Relaxed structures: PtTe2 on MoO3

In the stack, the two sheets are strained by up to about 3% to share a cell.

The stack (Mo24O72Pt12Te24), relaxed in r2SCAN+rVV10:
132
Lattice="12.0283 0 0 4.1927 13.856 0 0 0 26.2061" pbc="T T F"
O 0.394 0.825 6.96
O 8.758 1.98 6.96
O 5.101 3.137 6.959
O 1.443 4.288 6.961
O 9.806 5.444 6.96
O 6.148 6.6 6.958
O 2.49 7.752 6.961
O 10.855 8.909 6.96
O 7.197 10.066 6.957
O 3.538 11.216 6.96
O 11.903 12.372 6.96
O 8.246 13.531 6.958
Mo 0.495 0.795 8.628
Mo 8.862 1.946 8.627
Mo 5.202 3.104 8.626
Mo 1.543 4.258 8.629
Mo 9.911 5.411 8.627
Mo 6.251 6.568 8.625
Mo 2.591 7.722 8.628
Mo 10.96 8.877 8.627
Mo 7.3 10.036 8.624
Mo 3.639 11.187 8.627
Mo 12.007 12.34 8.628
Mo 8.347 13.499 8.625
O 2.17 0.266 8.884
O 10.538 1.419 8.881
O 6.877 2.575 8.882
O 3.218 3.73 8.884
O 11.587 4.883 8.881
O 7.925 6.039 8.88
O 4.266 7.193 8.883
O 12.634 8.347 8.881
O 8.973 9.504 8.881
O 5.314 10.657 8.883
O 13.682 11.811 8.882
O 10.021 12.968 8.883
O 8.102 0.287 9.221
O 4.441 1.446 9.222
O 12.812 2.599 9.222
O 9.152 3.751 9.221
O 5.49 4.908 9.222
O 13.86 6.062 9.224
O 10.2 7.216 9.221
O 6.538 8.374 9.219
O 14.907 9.526 9.223
O 11.247 10.68 9.222
O 7.586 11.839 9.218
O 15.955 12.991 9.22
O 0.262 0.869 11.081
O 8.631 2.016 11.076
O 4.971 3.176 11.08
O 1.313 4.332 11.086
O 9.683 5.481 11.07
O 6.021 6.64 11.063
O 2.36 7.796 11.085
O 10.728 8.947 11.081
O 7.067 10.107 11.064
O 15.434 11.261 11.078
O 11.772 12.41 11.086
O 8.113 13.57 11.082
O 6.198 0.888 11.418
O 2.539 2.045 11.417
O 10.911 3.198 11.404
O 7.252 4.352 11.407
O 3.588 5.509 11.418
O 11.957 6.664 11.41
O 8.296 7.816 11.398
O 4.629 8.973 11.399
O 12.998 10.128 11.411
O 9.338 11.281 11.412
O 5.676 12.437 11.399
O 14.048 13.592 11.405
Mo 8.924 3.817 11.641
Mo 5.263 4.98 11.637
Mo 9.964 7.283 11.638
Mo 6.303 8.448 11.62
Mo 14.671 9.605 11.645
Mo 7.35 11.911 11.64
Mo 15.723 13.068 11.648
Mo 7.874 0.357 11.655
Mo 4.215 1.516 11.654
Mo 12.583 2.671 11.655
Mo 13.627 6.136 11.653
Mo 11.01 10.751 11.653
O 7.989 0.322 13.333
O 4.323 1.485 13.333
O 12.683 2.638 13.335
O 9.045 3.767 13.318
O 5.404 4.955 13.313
O 13.741 6.107 13.333
O 10.069 7.22 13.317
O 6.431 8.418 13.296
O 14.794 9.591 13.324
O 11.113 10.706 13.332
O 7.442 11.874 13.318
O 15.831 13.049 13.327
Te 2.317 1.315 16.392
Te 6.331 1.325 16.394
Te 10.335 1.322 16.381
Te 4.35 4.782 16.419
Te 8.372 4.803 16.412
Te 12.378 4.785 16.395
Te 14.434 8.242 16.41
Te 10.434 8.268 16.426
Te 4.47 11.703 16.4
Te 8.491 11.712 16.425
Te 12.487 11.718 16.399
Te 6.42 8.248 16.452
Pt 0.306 0.168 17.78
Pt 4.322 0.174 17.793
Pt 8.332 0.174 17.785
Pt 2.35 3.626 17.795
Pt 6.366 3.634 17.793
Pt 10.375 3.631 17.785
Pt 4.402 7.092 17.812
Pt 8.425 7.1 17.818
Pt 12.43 7.093 17.8
Pt 6.464 10.566 17.81
Pt 10.482 10.569 17.814
Pt 14.482 10.561 17.79
Te 4.356 2.481 19.177
Te 8.369 2.481 19.176
Te 12.365 2.471 19.174
Te 2.39 5.932 19.183
Te 6.412 5.939 19.184
Te 10.428 5.934 19.187
Te 4.45 9.413 19.182
Te 8.474 9.42 19.194
Te 12.485 9.406 19.19
Te 6.501 12.886 19.178
Te 10.521 12.89 19.186
Te 14.522 12.874 19.174
